Relaxed structures: Ta in Ni

A learned potential found and relaxed each structure, and DFT relaxed its atoms further wherever its forces called for that.

A periodic bicrystal of Ni with high-angle grain boundaries, with one Ta atom (Ni99Ta), relaxed in r2SCAN:
100
Lattice="7.3788 -2.4596 0 2.4596 7.3788 0 0 0 17.9104" pbc="T T T"
Ni 7.325 -0.057 0.023
Ni 2.416 -0.034 0.02
Ni 4.891 -0.038 0.019
Ni 2.433 2.401 0.02
Ni 4.875 2.412 0.019
Ni 7.335 2.428 0.022
Ni 2.429 4.879 0.023
Ni 4.866 4.861 0.023
Ni 7.353 4.861 0.025
Ni 9.794 4.869 0.024
Ni 8.579 1.178 1.709
Ni 6.119 6.1 1.71
Ni 6.119 -1.289 1.78
Ni 1.177 1.176 1.767
Ni 3.667 1.198 1.775
Ni 6.096 1.204 1.761
Ni 3.659 3.629 1.778
Ni 6.095 3.636 1.767
Ni 8.587 3.66 1.778
Ni 3.639 6.123 1.762
Ni 2.478 -0.057 3.427
Ni 7.336 0.022 3.428
Ni 7.399 2.401 3.421
Ni 2.428 4.83 3.449
Ni 4.875 4.942 3.429
Ni 4.887 -0.09 3.454
Ni 2.358 2.396 3.472
Ni 7.274 4.854 3.47
Ni 4.896 2.445 3.652
Ni 9.818 4.909 3.653
Ni 3.706 -1.181 5.316
Ni 1.253 3.737 5.308
Ni 7.142 -0.716 5.543
Ni 1.724 0.379 5.513
Ni 5.248 0.84 5.507
Ni 3.29 2.264 5.539
Ni 6.637 2.836 5.499
Ni 4.68 4.203 5.544
Ni 8.206 4.727 5.529
Ni 2.794 5.769 5.494
Ni 5.438 -0.915 7.205
Ni 0.035 0.065 7.243
Ni 3.493 0.547 7.192
Ni 6.964 1.073 7.175
Ni 1.513 2.064 7.208
Ni 8.409 3.01 7.188
Ni 2.966 4.022 7.184
Ni 6.436 4.507 7.19
Ni 4.484 5.981 7.195
Ni 4.972 2.534 7.259
Ni 3.744 -1.167 8.933
Ni 1.766 0.315 8.929
Ni 5.237 0.816 8.934
Ni 3.22 2.304 8.939
Ni 4.71 4.273 8.95
Ni 7.178 -0.646 8.95
Ni 6.707 2.798 8.955
Ni 1.265 3.777 8.955
Ni 8.161 4.742 8.956
Ni 2.746 5.713 8.951
Ni 5.499 -0.921 10.711
Ni 0.086 0.054 10.663
Ni 6.925 1.102 10.727
Ni 1.473 2.08 10.715
Ni 4.992 2.587 10.662
Ni 8.412 3.019 10.727
Ni 2.95 3.99 10.715
Ni 6.456 4.564 10.715
Ni 4.459 5.946 10.722
Ta 3.509 0.553 10.791
Ni 7.145 -0.703 12.388
Ni 3.286 2.361 12.449
Ni 6.659 2.891 12.432
Ni 4.698 4.234 12.382
Ni 8.235 4.738 12.399
Ni 2.781 5.752 12.437
Ni 1.673 0.394 12.483
Ni 5.32 0.887 12.498
Ni 8.6 1.29 12.623
Ni 3.719 -1.208 12.656
Ni 4.893 2.457 14.313
Ni 9.793 4.885 14.322
Ni 2.47 -0.071 14.538
Ni 4.88 -0.095 14.512
Ni 7.322 0.007 14.519
Ni 2.33 2.374 14.492
Ni 7.39 2.388 14.521
Ni 2.424 4.812 14.491
Ni 7.288 4.836 14.48
Ni 4.874 4.93 14.522
Ni 6.113 -1.297 16.177
Ni 1.166 1.164 16.194
Ni 3.661 1.194 16.175
Ni 6.096 1.201 16.191
Ni 8.574 1.172 16.24
Ni 3.653 3.625 16.173
Ni 6.095 3.633 16.186
Ni 8.583 3.646 16.18
Ni 3.635 6.112 16.19
Ni 6.118 6.089 16.243
